Relaxed crystal structures

MgTiRh2 (Fm-3m), relaxed in r2SCAN:
{"group": "Fm-3m", "cell": {"a": 6.142}, "sites": [["Ti", "4a", 0, 0, 0], ["Mg", "4b", 0.5, 0.5, 0.5], ["Rh", "8c", 0.25, 0.25, 0.25]]}

LiTiIrPt (F-43m), relaxed in r2SCAN:
{"group": "F-43m", "cell": {"a": 6.034}, "sites": [["Ti", "4a", 0, 0, 0], ["Li", "4b", 0.5, 0.5, 0.5], ["Ir", "4c", 0.25, 0.25, 0.25], ["Pt", "4d", 0.75, 0.75, 0.75]]}

MgTiRhIr (F-43m), relaxed in PBEsol:
{"group": "F-43m", "cell": {"a": 6.122}, "sites": [["Ti", "4a", 0, 0, 0], ["Mg", "4b", 0.5, 0.5, 0.5], ["Rh", "4c", 0.25, 0.25, 0.25], ["Ir", "4d", 0.75, 0.75, 0.75]]}

TiRuRhIn (F-43m), relaxed in r2SCAN:
{"group": "F-43m", "cell": {"a": 6.264}, "sites": [["Ti", "4a", 0, 0, 0], ["In", "4b", 0.5, 0.5, 0.5], ["Ru", "4c", 0.25, 0.25, 0.25], ["Rh", "4d", 0.75, 0.75, 0.75]]}

LiTi2Rh4In (P4/mmm), relaxed in r2SCAN:
{"group": "P4/mmm", "cell": {"a": 4.327, "c": 6.164}, "sites": [["Li", "1a", 0, 0, 0], ["In", "1d", 0.5, 0.5, 0.5], ["Ti", "1c", 0.5, 0.5, 0], ["Ti", "1b", 0, 0, 0.5], ["Rh", "4i", 0, 0.5, 0.2383]]}

TiRuRhIn (P42/mmc), relaxed in r2SCAN:
{"group": "P4_2/mmc", "cell": {"a": 4.411, "c": 6.318}, "sites": [["Ti", "2c", 0, 0.5, 0], ["In", "2d", 0, 0.5, 0.5], ["Ru", "2e", 0, 0, 0.25], ["Rh", "2f", 0.5, 0.5, 0.25]]}

TiRuIrIn (P42/mmc), relaxed in r2SCAN:
{"group": "P4_2/mmc", "cell": {"a": 4.427, "c": 6.322}, "sites": [["Ti", "2c", 0, 0.5, 0], ["In", "2d", 0, 0.5, 0.5], ["Ru", "2e", 0, 0, 0.25], ["Ir", "2f", 0.5, 0.5, 0.25]]}

TiRuRhIn (F-43m), relaxed in PBEsol:
{"group": "F-43m", "cell": {"a": 6.23}, "sites": [["Ti", "4a", 0, 0, 0], ["In", "4b", 0.5, 0.5, 0.5], ["Ru", "4c", 0.25, 0.25, 0.25], ["Rh", "4d", 0.75, 0.75, 0.75]]}

TiRuRhIn (R-3m), relaxed in r2SCAN:
{"group": "R-3m", "cell": {"a": 4.432, "c": 21.683}, "sites": [["Ti", "3a", 0, 0, 0], ["Ti", "3b", 0, 0, 0.5], ["In", "6c", 0, 0, 0.2495], ["Ru", "6c", 0, 0, 0.1243], ["Rh", "6c", 0, 0, 0.3744]]}

TiRuIrIn (R-3m), relaxed in r2SCAN:
{"group": "R-3m", "cell": {"a": 4.442, "c": 21.737}, "sites": [["Ti", "3a", 0, 0, 0], ["Ti", "3b", 0, 0, 0.5], ["In", "6c", 0, 0, 0.2483], ["Ru", "6c", 0, 0, 0.1241], ["Ir", "6c", 0, 0, 0.3743]]}

TiRuRhIn (P4/nmm), relaxed in r2SCAN:
{"group": "P4/nmm", "origin": 1, "cell": {"a": 4.434, "c": 6.259}, "sites": [["Ru", "2a", 0, 0, 0], ["Rh", "2b", 0, 0, 0.5], ["Ti", "2c", 0, 0.5, 0.2376], ["In", "2c", 0, 0.5, 0.7471]]}

TiRuRhIn (P4/mmm), relaxed in r2SCAN:
{"group": "P4/mmm", "cell": {"a": 4.408, "c": 12.691}, "sites": [["Ti", "1a", 0, 0, 0], ["Ti", "1c", 0.5, 0.5, 0], ["Ru", "4i", 0, 0.5, 0.1172], ["Ti", "2g", 0, 0, 0.2423], ["In", "2h", 0.5, 0.5, 0.2439], ["Rh", "4i", 0, 0.5, 0.3692], ["In", "1b", 0, 0, 0.5], ["In", "1d", 0.5, 0.5, 0.5]]}
